Relaxed crystal structures

La6Fe2Ga (Immm), relaxed in r2SCAN:
{"group": "Immm", "cell": {"a": 9.955, "b": 10.074, "c": 10.551}, "sites": [["La", "8n", 0.2745, 0.1826, 0], ["La", "8m", 0.304, 0, 0.318], ["La", "8l", 0, 0.1974, 0.2389], ["Fe", "4j", 0.5, 0, 0.1071], ["Fe", "4g", 0, 0.3784, 0], ["Ga", "2a", 0, 0, 0], ["Ga", "2c", 0.5, 0.5, 0]]}

Nd6Fe2Ga (Immm), relaxed in r2SCAN:
{"group": "Immm", "cell": {"a": 9.815, "b": 10.05, "c": 10.205}, "sites": [["Nd", "8n", 0.2747, 0.182, 0], ["Nd", "8m", 0.2923, 0, 0.3173], ["Nd", "8l", 0, 0.2026, 0.2339], ["Fe", "4j", 0.5, 0, 0.1087], ["Fe", "4g", 0, 0.3846, 0], ["Ga", "2a", 0, 0, 0], ["Ga", "2c", 0.5, 0.5, 0]]}

Y6Fe2Ga (Immm), relaxed in r2SCAN:
{"group": "Immm", "cell": {"a": 9.533, "b": 9.635, "c": 9.996}, "sites": [["Y", "8n", 0.2762, 0.1821, 0], ["Y", "8m", 0.2969, 0, 0.3181], ["Y", "8l", 0, 0.2007, 0.2362], ["Fe", "4j", 0.5, 0, 0.1094], ["Fe", "4g", 0, 0.38, 0], ["Ga", "2a", 0, 0, 0], ["Ga", "2c", 0.5, 0.5, 0]]}

Sm6Fe2Ga (Immm), relaxed in r2SCAN:
{"group": "Immm", "cell": {"a": 9.681, "b": 9.858, "c": 10.075}, "sites": [["Sm", "8n", 0.2753, 0.1818, 0], ["Sm", "8m", 0.2929, 0, 0.3174], ["Sm", "8l", 0, 0.2028, 0.234], ["Fe", "4j", 0.5, 0, 0.11], ["Fe", "4g", 0, 0.3831, 0], ["Ga", "2a", 0, 0, 0], ["Ga", "2c", 0.5, 0.5, 0]]}

Ce6Fe2Ga (Immm), relaxed in r2SCAN:
{"group": "Immm", "cell": {"a": 9.419, "b": 9.685, "c": 10.408}, "sites": [["Ce", "8n", 0.2825, 0.1844, 0], ["Ce", "8m", 0.311, 0, 0.3318], ["Ce", "8l", 0, 0.1994, 0.2379], ["Fe", "4j", 0.5, 0, 0.114], ["Fe", "4g", 0, 0.3508, 0], ["Ga", "2a", 0, 0, 0], ["Ga", "2c", 0.5, 0.5, 0]]}

Ce6Fe2Ga (C2/m), relaxed in r2SCAN:
{"group": "C2/m", "cell": {"a": 9.445, "b": 5.179, "c": 8.628, "beta": 98.34}, "sites": [["Ce", "4i", 0.0472, 0, 0.3615], ["Ce", "4i", 0.3111, 0, 0.8767], ["Ce", "4i", 0.3859, 0, 0.3474], ["Fe", "4i", 0.2761, 0, 0.6392], ["Ga", "2a", 0, 0, 0]]}

La5Fe2Ga (I4/mcm), relaxed in r2SCAN:
{"group": "I4/mcm", "cell": {"a": 8.107, "c": 13.63}, "sites": [["La", "4c", 0, 0, 0], ["La", "16l", 0.1694, 0.6694, 0.1453], ["Ga", "4a", 0, 0, 0.25], ["Fe", "8h", 0.3957, 0.8957, 0]]}

Sm5Fe2Ga (I4/mcm), relaxed in r2SCAN:
{"group": "I4/mcm", "cell": {"a": 7.804, "c": 13.493}, "sites": [["Sm", "4c", 0, 0, 0], ["Sm", "16l", 0.17, 0.67, 0.1432], ["Ga", "4a", 0, 0, 0.25], ["Fe", "8h", 0.3917, 0.8917, 0]]}
